Relaxed structures: In0.1875Al0.3125Ga0.5As0.75P0.25/InAs0.1875P0.8125 on InP(001)

Each layer is strained to the substrate's lattice, and an alloy is one quasirandom cell.

Bulk In0.1875Al0.3125Ga0.5As0.75P0.25, strained in its (001) plane (5 Al, 12 As, 8 Ga, 3 In and 4 P atoms), relaxed in r2SCAN+rVV10:
32
Lattice="8.3226 0 0 0 8.3226 0 0 0 10.9588" pbc="T T T"
In 8.316 4.161 0.603
Al 0 8.322 0.597
In 4.166 4.166 0.689
Ga 4.159 8.316 0.688
As 2.07 0 2.02
As 6.252 8.319 2.02
As 2.053 4.171 2.22
As 6.269 4.17 2.224
Al 6.234 2.034 3.44
Al 2.089 2.029 3.457
Ga 2.045 6.307 3.483
Al 6.28 6.296 3.469
As 8.314 1.962 4.747
P 8.313 6.359 4.746
As 4.17 2.064 4.83
As 4.169 6.26 4.825
In 8.316 4.204 6.13
Ga 4.164 4.167 6.206
Ga 4.211 8.317 6.215
Ga 8.276 8.275 6.156
As 2.061 8.312 7.491
P 6.266 8.313 7.504
As 2.145 4.166 7.628
As 6.173 4.166 7.641
Ga 2.042 2.024 8.898
Al 6.286 1.985 8.868
Ga 2.047 6.294 8.91
Ga 6.276 6.335 8.876
As 4.169 1.967 10.195
P 8.317 1.974 10.179
P 8.316 6.345 10.185
As 4.168 6.352 10.203

A superlattice of the two layers (9 Al, 24 As, 10 Ga, 29 In and 24 P atoms), relaxed in r2SCAN:
96
Lattice="8.3226 0 0 0 8.3226 0 0 0 34.3322" pbc="T T T"
Ga 4.159 8.308 0.649
In 4.166 4.179 0.706
In 8.316 4.208 0.73
Al 8.321 8.276 0.702
As 2.101 8.313 2.054
As 6.218 8.307 2.053
As 2.084 4.179 2.281
As 6.236 4.178 2.284
Al 2.103 2.024 3.487
Al 6.219 2.027 3.469
Ga 2.069 6.312 3.534
Al 6.26 6.301 3.518
As 8.314 1.959 4.756
P 8.315 6.361 4.767
As 4.171 2.062 4.87
As 4.172 6.261 4.886
In 8.316 4.199 6.148
Ga 4.165 4.163 6.245
Ga 8.276 8.277 6.175
Ga 4.212 8.32 6.251
As 2.059 8.315 7.509
P 6.269 8.317 7.523
As 2.143 4.164 7.654
As 6.176 4.164 7.667
Ga 2.042 2.019 8.917
Al 6.286 1.981 8.887
Ga 2.046 6.299 8.926
Ga 6.277 6.341 8.893
As 4.171 1.953 10.215
P 8.316 1.967 10.182
P 8.316 6.347 10.191
As 4.169 6.361 10.222
In 8.314 4.156 11.546
In 4.171 4.162 11.639
Al 8.322 8.321 11.558
Ga 4.162 8.314 11.69
As 2.043 8.322 12.999
As 6.283 8.317 13.007
As 2.05 4.162 13.146
As 6.275 4.164 13.159
Al 2.065 2.047 14.414
Al 6.259 2.051 14.405
Ga 2.012 6.278 14.427
Al 6.309 6.269 14.426
As 4.166 2.065 15.715
As 4.166 6.255 15.685
P 8.316 6.254 15.743
As 8.319 2.063 15.752
In 0.005 4.2 17.276
In 4.155 4.179 17.274
In 4.201 8.303 17.288
In 8.282 8.277 17.291
P 6.238 4.181 18.742
P 2.084 4.183 18.764
As 2.084 8.303 18.798
P 6.238 8.301 18.797
In 6.209 2.1 20.209
In 2.116 2.13 20.266
In 2.084 6.193 20.327
In 6.237 6.219 20.271
P 4.181 2.099 21.749
As 8.306 2.097 21.759
P 4.178 6.223 21.771
P 8.305 6.221 21.766
In 4.203 0.005 23.21
In 4.17 4.157 23.256
In 8.316 4.198 23.299
In 8.28 8.281 23.252
P 2.091 4.167 24.74
P 6.232 4.166 24.741
As 2.09 8.321 24.753
P 6.23 8.319 24.755
In 6.241 2.096 26.212
In 6.235 6.227 26.218
In 2.08 2.131 26.261
In 2.086 6.195 26.267
P 4.177 2.116 27.71
P 8.305 2.116 27.708
P 4.178 6.211 27.709
P 8.305 6.213 27.708
In 8.279 0.005 29.123
In 4.202 8.32 29.114
In 4.175 4.17 29.229
In 8.308 4.163 29.236
As 2.085 8.321 30.618
P 6.235 8.321 30.626
P 2.085 4.174 30.704
P 6.236 4.172 30.73
In 6.201 2.045 32.133
In 2.124 2.089 32.16
In 2.079 6.246 32.187
In 6.241 6.289 32.158
P 4.167 6.333 33.644
P 4.168 1.994 33.671
As 8.318 1.988 33.666
P 8.315 6.341 33.657
